Relaxed structures from a DFT study of CH2CN adsorbed on Si-terminated IrSi(011) (axes b < a < c)

They can include metastable forms and reference structures, such as a clean host or a free molecule. Learned potentials proposed many of the starting structures, and made any amorphous part.

A slab (C2H2Ir48NSi48), relaxed in rev-vdW-DF2 with the first 48 atoms held:
101
Lattice="13.176 0 0 -5.5698 11.9409 0 0 0 22.5" pbc="T T F"
Si 6.923 2.416 6
Si -0.296 2.818 6
Si 2.237 5.401 6
Si 8.194 5.803 6
Si -2.449 8.386 6
Si 3.507 8.788 6
Si 6.04 11.371 6
Si -1.179 11.774 6
Ir 0.398 0.6 6.788
Ir 4.62 2.107 6.788
Ir 8.888 3.585 6.788
Ir -0.066 5.092 6.788
Ir 4.201 6.571 6.788
Ir 8.423 8.078 6.788
Ir -0.485 9.556 6.788
Ir 3.737 11.063 6.788
Ir 6.696 0.194 7.05
Ir 10.963 1.672 7.05
Ir 2.009 3.179 7.05
Ir 6.277 4.657 7.05
Ir -2.677 6.164 7.05
Ir 1.59 7.643 7.05
Ir 5.812 9.15 7.05
Ir -3.096 10.628 7.05
Si 2.703 0.961 7.837
Si 8.66 1.364 7.837
Si 11.193 3.947 7.837
Si 3.973 4.349 7.837
Si 6.506 6.932 7.837
Si -0.713 7.334 7.837
Si 1.82 9.917 7.837
Si 7.777 10.319 7.837
Si 12.434 0.724 8.916
Si 5.215 1.126 8.916
Si 7.747 3.709 8.916
Si 0.528 4.111 8.916
Si 3.061 6.694 8.916
Si 9.018 7.096 8.916
Si -1.625 9.68 8.916
Si 4.331 10.082 8.916
Ir 10.131 0.415 9.704
Ir 1.222 1.894 9.704
Ir 5.444 3.401 9.704
Ir 9.712 4.879 9.704
Ir 0.758 6.386 9.704
Ir 5.025 7.864 9.704
Ir -3.929 9.371 9.704
Ir 0.339 10.849 9.704
Ir 7.524 1.504 9.911
Ir -1.378 2.972 9.908
Ir 2.838 4.487 9.912
Ir 7.11 5.948 9.906
Ir -1.851 7.475 9.904
Ir 2.432 8.948 9.911
Ir 6.642 10.465 9.94
Ir -2.255 11.931 9.908
Si 3.513 2.271 10.748
Si 9.507 2.645 10.747
Si -1.171 5.251 10.732
Si 4.826 5.636 10.743
Si 7.308 8.25 10.707
Si 0.127 8.625 10.731
Si 2.625 11.227 10.736
Si -4.524 11.595 10.721
Si 0.107 2.145 11.88
Si 6.136 2.493 11.89
Si 8.583 5.095 11.876
Si 1.447 5.462 11.879
Si 3.948 8.074 11.908
Si -3.269 8.476 11.899
Si -0.783 11.095 11.881
Si 5.232 11.458 11.862
Ir -2.539 6.249 12.543
Ir 6.845 0.275 12.585
Ir 10.982 1.843 12.595
Ir 2.154 3.251 12.598
Ir 6.277 4.828 12.598
Ir 1.606 7.812 12.557
Ir 5.931 9.245 12.608
Ir -3.088 10.79 12.601
Ir 7.973 7.29 12.694
Ir 7.482 11.815 12.719
Ir 4.194 1.339 12.803
Ir 8.376 2.87 12.814
Ir -0.498 4.331 12.805
Ir 3.676 5.847 12.77
Ir -1.01 8.842 12.793
Ir 3.308 10.291 12.796
Si 9.096 0.629 13.414
Si 1.843 1.024 13.419
Si 4.409 3.619 13.421
Si 10.349 4.042 13.411
Si -0.28 6.614 13.395
Si 0.971 9.998 13.402
Si 5.664 6.984 13.602
Si 8.24 9.589 13.571
C 6.253 9.058 14.718
N 7.377 9.504 15.141
C 5.42 7.98 15.281
H 4.342 8.203 15.275
H 5.766 7.58 16.245

A slab (C2H2Ir48NSi48), relaxed in rev-vdW-DF2 with the first 48 atoms held:
101
Lattice="13.176 0 0 -5.5698 11.9409 0 0 0 22.5" pbc="T T F"
Si 6.923 2.416 6
Si -0.296 2.818 6
Si 2.237 5.401 6
Si 8.194 5.803 6
Si -2.449 8.386 6
Si 3.507 8.788 6
Si 6.04 11.371 6
Si -1.179 11.774 6
Ir 0.398 0.6 6.788
Ir 4.62 2.107 6.788
Ir 8.888 3.585 6.788
Ir -0.066 5.092 6.788
Ir 4.201 6.571 6.788
Ir 8.423 8.078 6.788
Ir -0.485 9.556 6.788
Ir 3.737 11.063 6.788
Ir 6.696 0.194 7.05
Ir 10.963 1.672 7.05
Ir 2.009 3.179 7.05
Ir 6.277 4.657 7.05
Ir -2.677 6.164 7.05
Ir 1.59 7.643 7.05
Ir 5.812 9.15 7.05
Ir -3.096 10.628 7.05
Si 2.703 0.961 7.837
Si 8.66 1.364 7.837
Si 11.193 3.947 7.837
Si 3.973 4.349 7.837
Si 6.506 6.932 7.837
Si -0.713 7.334 7.837
Si 1.82 9.917 7.837
Si 7.777 10.319 7.837
Si 12.434 0.724 8.916
Si 5.215 1.126 8.916
Si 7.747 3.709 8.916
Si 0.528 4.111 8.916
Si 3.061 6.694 8.916
Si 9.018 7.096 8.916
Si -1.625 9.68 8.916
Si 4.331 10.082 8.916
Ir 10.131 0.415 9.704
Ir 1.222 1.894 9.704
Ir 5.444 3.401 9.704
Ir 9.712 4.879 9.704
Ir 0.758 6.386 9.704
Ir 5.025 7.864 9.704
Ir -3.929 9.371 9.704
Ir 0.339 10.849 9.704
Ir 7.523 1.498 9.914
Ir -1.376 2.979 9.915
Ir 2.835 4.483 9.912
Ir 7.116 5.962 9.908
Ir -1.865 7.457 9.904
Ir 2.44 8.951 9.875
Ir 6.637 10.458 9.912
Ir -2.255 11.932 9.904
Si 0.136 8.628 10.646
Si 3.518 2.265 10.741
Si 9.508 2.647 10.746
Si 4.822 5.632 10.726
Si 7.305 8.241 10.742
Si -4.558 11.612 10.729
Si -1.173 5.248 10.769
Si 2.611 11.227 10.753
Si 0.099 2.151 11.891
Si 6.15 2.463 11.888
Si 8.607 5.114 11.889
Si 1.434 5.46 11.907
Si 3.919 8.097 11.866
Si -3.272 8.433 11.867
Si -0.739 11.07 11.915
Si 5.245 11.447 11.889
Ir 1.59 7.806 12.41
Ir -3.082 10.786 12.542
Ir 6.846 0.248 12.627
Ir 10.978 1.841 12.603
Ir 2.167 3.255 12.586
Ir 6.293 4.817 12.568
Ir -2.516 6.237 12.601
Ir -1.028 8.808 12.639
Ir 5.959 9.233 12.598
Ir 4.201 1.322 12.803
Ir 8.379 2.869 12.803
Ir -0.473 4.35 12.842
Ir 3.686 5.851 12.78
Ir 7.992 7.302 12.803
Ir 3.3 10.26 12.785
Ir 7.491 11.83 12.792
Si 9.089 0.61 13.42
Si 1.866 1.037 13.396
Si 4.418 3.612 13.403
Si 10.353 4.035 13.432
Si 5.656 7.011 13.407
Si 8.213 9.594 13.404
Si -0.264 6.662 13.531
Si 0.972 9.902 13.549
N -0.018 7.194 15.384
C 0.768 9.625 15.577
C 0.326 8.29 15.659
H 0.022 10.348 15.935
H 1.745 9.787 16.053

A slab (C2H2Ir48NSi48), relaxed in rev-vdW-DF2 with the first 48 atoms held:
101
Lattice="13.176 0 0 -5.5698 11.9409 0 0 0 22.5" pbc="T T F"
Si 6.923 2.416 6
Si -0.296 2.818 6
Si 2.237 5.401 6
Si 8.194 5.803 6
Si -2.449 8.386 6
Si 3.507 8.788 6
Si 6.04 11.371 6
Si -1.179 11.774 6
Ir 0.398 0.6 6.788
Ir 4.62 2.107 6.788
Ir 8.888 3.585 6.788
Ir -0.066 5.092 6.788
Ir 4.201 6.571 6.788
Ir 8.423 8.078 6.788
Ir -0.485 9.556 6.788
Ir 3.737 11.063 6.788
Ir 6.696 0.194 7.05
Ir 10.963 1.672 7.05
Ir 2.009 3.179 7.05
Ir 6.277 4.657 7.05
Ir -2.677 6.164 7.05
Ir 1.59 7.643 7.05
Ir 5.812 9.15 7.05
Ir -3.096 10.628 7.05
Si 2.703 0.961 7.837
Si 8.66 1.364 7.837
Si 11.193 3.947 7.837
Si 3.973 4.349 7.837
Si 6.506 6.932 7.837
Si -0.713 7.334 7.837
Si 1.82 9.917 7.837
Si 7.777 10.319 7.837
Si 12.434 0.724 8.916
Si 5.215 1.126 8.916
Si 7.747 3.709 8.916
Si 0.528 4.111 8.916
Si 3.061 6.694 8.916
Si 9.018 7.096 8.916
Si -1.625 9.68 8.916
Si 4.331 10.082 8.916
Ir 10.131 0.415 9.704
Ir 1.222 1.894 9.704
Ir 5.444 3.401 9.704
Ir 9.712 4.879 9.704
Ir 0.758 6.386 9.704
Ir 5.025 7.864 9.704
Ir -3.929 9.371 9.704
Ir 0.339 10.849 9.704
Ir 7.528 1.507 9.918
Ir 11.792 2.955 9.901
Ir 2.838 4.494 9.905
Ir 7.111 5.959 9.914
Ir -1.85 7.487 9.871
Ir 2.422 8.945 9.917
Ir 6.641 10.464 9.909
Ir -2.258 11.93 9.913
Si 3.52 2.272 10.732
Si -1.168 5.26 10.651
Si 4.813 5.639 10.746
Si 7.312 8.245 10.729
Si -4.549 11.598 10.746
Si 9.502 2.652 10.767
Si 0.138 8.605 10.762
Si 2.625 11.23 10.751
Si 0.101 2.104 11.87
Si 6.156 2.501 11.892
Si 8.6 5.104 11.917
Si 1.427 5.511 11.909
Si 3.883 8.118 11.891
Si -3.242 8.481 11.865
Si -0.765 11.096 11.892
Si 5.251 11.465 11.891
Ir -2.524 6.25 12.404
Ir 2.152 3.27 12.544
Ir 6.85 0.29 12.612
Ir 10.969 1.861 12.598
Ir 6.287 4.842 12.596
Ir 1.581 7.81 12.641
Ir 5.958 9.242 12.571
Ir -3.072 10.806 12.603
Ir -0.511 4.297 12.657
Ir 4.199 1.352 12.798
Ir 8.387 2.904 12.833
Ir 3.675 5.87 12.809
Ir 7.998 7.314 12.785
Ir -1.019 8.832 12.803
Ir 3.313 10.309 12.809
Ir 7.494 11.832 12.81
Si 9.107 0.651 13.434
Si 1.869 1.061 13.406
Si 4.402 3.632 13.399
Si 5.66 7.035 13.404
Si 8.216 9.59 13.41
Si 0.965 10.001 13.425
Si -0.363 6.571 13.521
Si 10.397 4.087 13.558
N -0.763 6.177 15.396
C 10.52 4.461 15.575
C -1.618 5.408 15.664
H 9.551 4.857 15.913
H 10.757 3.507 16.068

A slab (C2H2Ir48NSi48), relaxed in rev-vdW-DF2 with the first 48 atoms held:
101
Lattice="13.176 0 0 -5.5698 11.9409 0 0 0 22.5" pbc="T T F"
Si 6.923 2.416 6
Si -0.296 2.818 6
Si 2.237 5.401 6
Si 8.194 5.803 6
Si -2.449 8.386 6
Si 3.507 8.788 6
Si 6.04 11.371 6
Si -1.179 11.774 6
Ir 0.398 0.6 6.788
Ir 4.62 2.107 6.788
Ir 8.888 3.585 6.788
Ir -0.066 5.092 6.788
Ir 4.201 6.571 6.788
Ir 8.423 8.078 6.788
Ir -0.485 9.556 6.788
Ir 3.737 11.063 6.788
Ir 6.696 0.194 7.05
Ir 10.963 1.672 7.05
Ir 2.009 3.179 7.05
Ir 6.277 4.657 7.05
Ir -2.677 6.164 7.05
Ir 1.59 7.643 7.05
Ir 5.812 9.15 7.05
Ir -3.096 10.628 7.05
Si 2.703 0.961 7.837
Si 8.66 1.364 7.837
Si 11.193 3.947 7.837
Si 3.973 4.349 7.837
Si 6.506 6.932 7.837
Si -0.713 7.334 7.837
Si 1.82 9.917 7.837
Si 7.777 10.319 7.837
Si 12.434 0.724 8.916
Si 5.215 1.126 8.916
Si 7.747 3.709 8.916
Si 0.528 4.111 8.916
Si 3.061 6.694 8.916
Si 9.018 7.096 8.916
Si -1.625 9.68 8.916
Si 4.331 10.082 8.916
Ir 10.131 0.415 9.704
Ir 1.222 1.894 9.704
Ir 5.444 3.401 9.704
Ir 9.712 4.879 9.704
Ir 0.758 6.386 9.704
Ir 5.025 7.864 9.704
Ir -3.929 9.371 9.704
Ir 0.339 10.849 9.704
Ir 7.52 1.503 9.908
Ir -1.376 2.97 9.91
Ir 2.836 4.487 9.898
Ir 7.109 5.958 9.914
Ir -1.853 7.47 9.909
Ir 2.423 8.94 9.909
Ir 6.65 10.482 9.949
Ir -2.243 11.936 9.883
Si 3.513 2.269 10.727
Si 9.503 2.649 10.74
Si -1.173 5.251 10.725
Si 4.816 5.628 10.745
Si 7.327 8.227 10.742
Si 0.129 8.616 10.728
Si 2.614 11.225 10.725
Si -4.52 11.614 10.664
Si 0.109 2.072 11.919
Si 6.121 2.479 11.885
Si 8.571 5.105 11.885
Si 1.44 5.45 11.877
Si 3.876 8.064 11.878
Si -3.28 8.429 11.907
Si -0.798 11.059 11.866
Si 5.172 11.407 11.859
Ir -3.138 10.768 12.433
Ir 2.152 3.231 12.535
Ir 5.932 9.176 12.502
Ir 6.822 0.257 12.571
Ir 10.95 1.812 12.581
Ir 6.27 4.812 12.595
Ir -2.54 6.221 12.564
Ir 1.577 7.791 12.581
Ir 7.397 11.734 12.698
Ir 4.175 1.295 12.772
Ir 8.354 2.858 12.796
Ir -0.502 4.287 12.774
Ir 3.666 5.836 12.8
Ir 7.985 7.302 12.823
Ir -1.029 8.82 12.772
Ir 3.279 10.265 12.778
Si 9.065 0.613 13.411
Si 4.378 3.581 13.407
Si 10.34 4.011 13.398
Si -0.294 6.573 13.402
Si 5.641 7.006 13.434
Si 0.941 9.984 13.411
Si 1.896 0.981 13.524
Si 8.188 9.564 13.575
C -5.273 11.635 14.796
N 7.939 10.419 15.151
C 0.98 0.888 15.27
H 0.361 1.796 15.262
H 1.557 0.764 16.197

A slab (C2H2Ir48NSi48), relaxed in rev-vdW-DF2 with the first 48 atoms held:
101
Lattice="13.176 0 0 -5.5698 11.9409 0 0 0 22.5" pbc="T T F"
Si 6.923 2.416 6
Si -0.296 2.818 6
Si 2.237 5.401 6
Si 8.194 5.803 6
Si -2.449 8.386 6
Si 3.507 8.788 6
Si 6.04 11.371 6
Si -1.179 11.774 6
Ir 0.398 0.6 6.788
Ir 4.62 2.107 6.788
Ir 8.888 3.585 6.788
Ir -0.066 5.092 6.788
Ir 4.201 6.571 6.788
Ir 8.423 8.078 6.788
Ir -0.485 9.556 6.788
Ir 3.737 11.063 6.788
Ir 6.696 0.194 7.05
Ir 10.963 1.672 7.05
Ir 2.009 3.179 7.05
Ir 6.277 4.657 7.05
Ir -2.677 6.164 7.05
Ir 1.59 7.643 7.05
Ir 5.812 9.15 7.05
Ir -3.096 10.628 7.05
Si 2.703 0.961 7.837
Si 8.66 1.364 7.837
Si 11.193 3.947 7.837
Si 3.973 4.349 7.837
Si 6.506 6.932 7.837
Si -0.713 7.334 7.837
Si 1.82 9.917 7.837
Si 7.777 10.319 7.837
Si 12.434 0.724 8.916
Si 5.215 1.126 8.916
Si 7.747 3.709 8.916
Si 0.528 4.111 8.916
Si 3.061 6.694 8.916
Si 9.018 7.096 8.916
Si -1.625 9.68 8.916
Si 4.331 10.082 8.916
Ir 10.131 0.415 9.704
Ir 1.222 1.894 9.704
Ir 5.444 3.401 9.704
Ir 9.712 4.879 9.704
Ir 0.758 6.386 9.704
Ir 5.025 7.864 9.704
Ir -3.929 9.371 9.704
Ir 0.339 10.849 9.704
Ir 7.522 1.5 9.914
Ir -1.379 2.964 9.905
Ir 2.834 4.489 9.905
Ir 7.117 5.96 9.906
Ir -1.851 7.477 9.934
Ir 2.432 8.945 9.905
Ir 6.64 10.457 9.911
Ir -2.26 11.927 9.908
Si 3.515 2.265 10.733
Si 9.51 2.649 10.736
Si -1.179 5.265 10.704
Si 4.811 5.639 10.727
Si 7.313 8.238 10.736
Si 0.163 8.609 10.71
Si 2.629 11.225 10.747
Si -4.553 11.6 10.74
Si 0.094 2.106 11.873
Si 6.125 2.468 11.877
Si 8.623 5.087 11.903
Si 1.413 5.484 11.905
Si 3.898 8.102 11.882
Si -3.257 8.457 11.867
Si -0.777 11.094 11.881
Si 5.246 11.435 11.886
Ir 2.154 3.257 12.547
Ir 6.285 4.821 12.546
Ir 6.841 0.261 12.597
Ir 10.957 1.835 12.576
Ir -2.544 6.244 12.62
Ir 1.59 7.798 12.584
Ir 5.96 9.222 12.584
Ir -3.084 10.792 12.584
Ir -0.509 4.299 12.682
Ir -1.014 8.821 12.702
Ir 4.189 1.337 12.805
Ir 8.355 2.857 12.764
Ir 3.674 5.851 12.79
Ir 7.996 7.296 12.794
Ir 3.309 10.287 12.802
Ir 7.486 11.821 12.801
Si 9.095 0.627 13.423
Si 1.857 1.047 13.406
Si 4.406 3.622 13.398
Si 5.656 7.005 13.401
Si 8.209 9.58 13.412
Si 0.955 9.973 13.409
Si 10.335 3.966 13.583
Si -0.263 6.59 13.601
C -2.32 5.883 14.729
N 10.452 4.75 15.17
C -1.229 6.713 15.306
H -1.478 7.782 15.405
H -0.817 6.297 16.236
